Relaxed structures: Cu(001) on TiN(001) (rock salt structure)

The metal film is strained to fit the substrate, and the learned potential PET-MAD placed it. DFT then relaxed the substrate's upper half and the film's two nearest planes, with the rest of the film rigid.

The interface (52 Cu, 36 N and 36 Ti atoms), relaxed in r2SCAN+rVV10:
124
Lattice="8.9629 0 0 0 8.9629 0 0 0 25.2874" pbc="T T F"
N 0 0 5.5
N 2.987 0 5.5
N 5.975 0 5.5
N 0 2.987 5.5
N 2.987 2.987 5.5
N 5.975 2.987 5.5
N 0 5.975 5.5
N 2.987 5.975 5.5
N 5.975 5.975 5.5
Ti 1.494 1.493 5.66
Ti 4.481 1.493 5.66
Ti 7.469 1.493 5.66
Ti 1.494 4.481 5.66
Ti 4.481 4.481 5.66
Ti 7.469 4.481 5.66
Ti 1.494 7.469 5.66
Ti 4.481 7.469 5.66
Ti 7.469 7.469 5.66
Ti 0 0 7.657
Ti 2.988 0 7.657
Ti 5.975 0 7.657
N 1.494 1.494 7.657
N 4.481 1.494 7.657
N 7.469 1.494 7.657
Ti 0 2.988 7.657
Ti 2.988 2.988 7.657
Ti 5.975 2.988 7.657
N 1.494 4.481 7.657
N 4.481 4.481 7.657
N 7.469 4.481 7.657
Ti 0 5.975 7.657
Ti 2.988 5.975 7.657
Ti 5.975 5.975 7.657
N 1.494 7.469 7.657
N 4.481 7.469 7.657
N 7.469 7.469 7.657
Ti 1.494 1.492 9.747
Ti 1.495 4.481 9.747
Ti 4.482 4.481 9.747
Ti 7.468 4.48 9.746
Ti 1.494 7.469 9.747
N 5.976 -0.001 9.83
N 8.959 -0.001 9.808
Ti 4.483 1.488 9.76
Ti 7.465 1.492 9.76
N -0.001 2.983 9.797
N 2.992 2.985 9.798
N 5.976 2.983 9.807
N 2.989 5.978 9.798
N 5.976 5.978 9.807
N 8.96 5.975 9.797
Ti 4.486 7.468 9.76
Ti 7.469 7.473 9.76
N 2.992 8.961 9.806
N 1.489 1.501 11.836
N 1.494 4.481 11.802
N 4.474 4.474 11.834
N 7.477 4.486 11.836
N 1.501 7.462 11.835
Ti 2.963 0.006 11.869
Ti 5.973 0 11.916
N 4.459 1.489 11.91
N 7.466 1.515 11.91
Ti 0.033 2.978 11.866
Ti 2.997 3.016 11.87
Ti 5.984 3.014 11.871
Ti 8.956 5.94 11.865
Ti 2.956 5.983 11.87
Ti 5.968 5.954 11.871
N 4.485 7.444 11.909
N 7.492 7.471 11.91
Ti 0.024 8.954 11.873
Cu 3.998 1.371 14.046
Cu 7.374 1.932 14.029
Cu 4.569 6.96 14.05
Cu 7.932 7.529 14.033
Cu 1.825 2.696 14.303
Cu 8.704 4.101 14.314
Cu 3.231 4.786 14.305
Cu 1.138 6.187 14.315
Cu 0.462 0.613 14.377
Cu 5.318 3.422 14.374
Cu 6.621 5.465 14.367
Cu 2.504 8.272 14.363
Cu 5.968 8.931 14.467
Cu 7.705 0.292 16.094
Cu 2.199 1.006 16.101
Cu 5.638 1.702 16.096
Cu 0.085 2.375 16.071
Cu 3.552 3.043 16.067
Cu 7.013 3.73 16.103
Cu 1.486 4.442 16.1
Cu 4.922 5.156 16.103
Cu 8.379 5.846 16.071
Cu 2.888 6.511 16.065
Cu 6.296 7.186 16.091
Cu 0.773 7.879 16.104
Cu 4.226 8.597 16.092
Cu 0.451 0.651 17.912
Cu 3.898 1.34 17.912
Cu 7.346 2.03 17.912
Cu 1.83 2.719 17.912
Cu 5.277 3.409 17.912
Cu 8.725 4.098 17.912
Cu 3.209 4.788 17.912
Cu 6.656 5.477 17.912
Cu 1.141 6.167 17.912
Cu 4.588 6.856 17.912
Cu 8.035 7.545 17.912
Cu 2.519 8.235 17.912
Cu 5.967 8.924 17.912
Cu 7.69 0.306 19.693
Cu 2.175 0.996 19.693
Cu 5.622 1.685 19.693
Cu 0.106 2.375 19.693
Cu 3.554 3.064 19.693
Cu 7.001 3.753 19.693
Cu 1.485 4.443 19.693
Cu 4.933 5.132 19.693
Cu 8.38 5.822 19.693
Cu 2.864 6.511 19.693
Cu 6.311 7.201 19.693
Cu 0.796 7.89 19.693
Cu 4.243 8.58 19.693

The substrate's slab alone (36 N and 36 Ti atoms), relaxed in r2SCAN+rVV10:
72
Lattice="8.9629 0 0 0 8.9629 0 0 0 25.2874" pbc="T T F"
N 0 0 5.5
N 2.987 0 5.5
N 5.975 0 5.5
N 0 2.987 5.5
N 2.987 2.987 5.5
N 5.975 2.987 5.5
N 0 5.975 5.5
N 2.987 5.975 5.5
N 5.975 5.975 5.5
Ti 1.494 1.493 5.66
Ti 4.481 1.493 5.66
Ti 7.469 1.493 5.66
Ti 1.494 4.481 5.66
Ti 4.481 4.481 5.66
Ti 7.469 4.481 5.66
Ti 1.494 7.469 5.66
Ti 4.481 7.469 5.66
Ti 7.469 7.469 5.66
Ti 0 0 7.657
Ti 2.988 0 7.657
Ti 5.975 0 7.657
N 1.494 1.494 7.657
N 4.481 1.494 7.657
N 7.469 1.494 7.657
Ti 0 2.988 7.657
Ti 2.988 2.988 7.657
Ti 5.975 2.988 7.657
N 1.494 4.481 7.657
N 4.481 4.481 7.657
N 7.469 4.481 7.657
Ti 0 5.975 7.657
Ti 2.988 5.975 7.657
Ti 5.975 5.975 7.657
N 1.494 7.469 7.657
N 4.481 7.469 7.657
N 7.469 7.469 7.657
Ti 1.494 1.494 9.741
Ti 4.482 1.494 9.741
Ti 7.47 1.494 9.741
Ti 1.494 4.481 9.741
Ti 4.482 4.481 9.741
Ti 7.47 4.481 9.741
Ti 1.494 7.469 9.741
Ti 4.482 7.469 9.741
Ti 7.47 7.469 9.741
N 0.001 0 9.784
N 2.988 0 9.784
N 5.976 0 9.784
N 0.001 2.988 9.784
N 2.988 2.988 9.784
N 5.976 2.988 9.784
N 0.001 5.975 9.784
N 2.988 5.975 9.784
N 5.976 5.975 9.784
Ti 0.001 0 11.765
Ti 2.988 0 11.765
Ti 5.976 0 11.765
Ti 0.001 2.988 11.765
Ti 2.988 2.988 11.765
Ti 5.976 2.988 11.765
Ti 0.001 5.975 11.765
Ti 2.988 5.975 11.765
Ti 5.976 5.975 11.765
N 1.494 1.494 11.921
N 4.482 1.494 11.921
N 7.47 1.494 11.921
N 1.494 4.482 11.921
N 4.482 4.482 11.921
N 7.47 4.482 11.921
N 1.494 7.469 11.921
N 4.482 7.469 11.921
N 7.47 7.469 11.921

The strained film alone (52 Cu atoms), relaxed in r2SCAN+rVV10:
52
Lattice="8.9629 0 0 0 8.9629 0 0 0 25.2874" pbc="T T F"
Cu 0.446 0.643 14.112
Cu 3.893 1.333 14.112
Cu 7.34 2.022 14.112
Cu 1.825 2.712 14.112
Cu 5.272 3.401 14.112
Cu 8.719 4.091 14.112
Cu 3.204 4.78 14.112
Cu 6.651 5.47 14.112
Cu 1.135 6.159 14.112
Cu 4.582 6.849 14.112
Cu 8.03 7.538 14.112
Cu 2.514 8.227 14.112
Cu 5.961 8.917 14.112
Cu 7.685 0.3 15.882
Cu 2.169 0.989 15.882
Cu 5.617 1.679 15.882
Cu 0.101 2.368 15.882
Cu 3.548 3.058 15.882
Cu 6.995 3.747 15.882
Cu 1.48 4.437 15.882
Cu 4.927 5.126 15.882
Cu 8.374 5.816 15.882
Cu 2.859 6.505 15.882
Cu 6.306 7.194 15.882
Cu 0.79 7.884 15.882
Cu 4.238 8.573 15.882
Cu 0.446 0.646 17.722
Cu 3.893 1.335 17.722
Cu 7.34 2.025 17.722
Cu 1.825 2.714 17.722
Cu 5.272 3.404 17.722
Cu 8.719 4.093 17.722
Cu 3.203 4.782 17.722
Cu 6.651 5.472 17.722
Cu 1.135 6.161 17.722
Cu 4.582 6.851 17.722
Cu 8.03 7.54 17.722
Cu 2.514 8.23 17.722
Cu 5.961 8.919 17.722
Cu 7.685 0.301 19.503
Cu 2.169 0.991 19.503
Cu 5.617 1.68 19.503
Cu 0.101 2.369 19.503
Cu 3.548 3.059 19.503
Cu 6.995 3.748 19.503
Cu 1.48 4.438 19.503
Cu 4.927 5.127 19.503
Cu 8.374 5.817 19.503
Cu 2.859 6.506 19.503
Cu 6.306 7.196 19.503
Cu 0.79 7.885 19.503
Cu 4.238 8.575 19.503
